Relaxed crystal structures

(NO2)ClO4 (C2/c), relaxed in r2SCAN:
{"group": "C2/c", "cell": {"a": 9.102, "b": 7.032, "c": 7.206, "beta": 112.34}, "sites": [["Cl", "4e", 0, 0.1808, 0.25], ["N", "4e", 0, 0.6675, 0.25], ["O", "8f", 0.9483, 0.3036, 0.3763], ["O", "8f", 0.1302, 0.0631, 0.3735], ["O", "8f", 0.1316, 0.6673, 0.294]]}

GaOCl (Pca21), relaxed in r2SCAN:
{"group": "Pca2_1", "cell": {"a": 5.681, "b": 8.516, "c": 5.089}, "sites": [["Ga", "4a", 0.0838, 0.1017, 0], ["O", "4a", 0.128, 0.0414, 0.3473], ["Cl", "4a", -0.006, 0.3342, 0.9013]]}

Ba4O3Cl2 (P-3m1), relaxed in r2SCAN:
{"group": "P-3m1", "cell": {"a": 8.616, "c": 7.725}, "sites": [["Ba", "2d", "2/3", "1/3", 0.2593], ["Ba", "6i", 0.1582, 0.8418, 0.2991], ["O", "6i", 0.1713, 0.8287, 0.6228], ["Cl", "1a", 0, 0, 0], ["Cl", "3e", 0.5, 0, 0]]}

MoO2Cl2 (Fmm2), relaxed in r2SCAN:
{"group": "Fmm2", "cell": {"a": 14.278, "b": 5.527, "c": 5.574}, "sites": [["Mo", "4a", 0, 0, 0], ["O", "8c", 0, 0.2424, 0.1934], ["Cl", "8d", 0.1562, 0, 0.9047]]}

SbOCl (P21/c), relaxed in r2SCAN:
{"group": "P2_1/c", "cell": {"a": 8.52, "b": 5.28, "c": 5.764, "beta": 98.04}, "sites": [["Sb", "4e", 0.1721, 0.0712, 0.2065], ["O", "4e", 0.0468, 0.2181, 0.9099], ["Cl", "4e", 0.3505, 1.046, 0.7189]]}

Ge2O3Cl2 (P321), relaxed in r2SCAN:
{"group": "P321", "cell": {"a": 5.113, "c": 8.095}, "sites": [["Ge", "2d", "1/3", "2/3", 0.074], ["Cl", "2d", "1/3", "2/3", 0.3346], ["O", "3e", 0.3615, 0, 0]]}

AsOCl (P21/c), relaxed in r2SCAN:
{"group": "P2_1/c", "cell": {"a": 8.726, "b": 5.274, "c": 5.459, "beta": 97.34}, "sites": [["As", "4e", 0.1774, 0.1232, 0.1944], ["O", "4e", 0.0631, 0.2365, 0.9138], ["Cl", "4e", 0.3491, 0.452, 0.219]]}
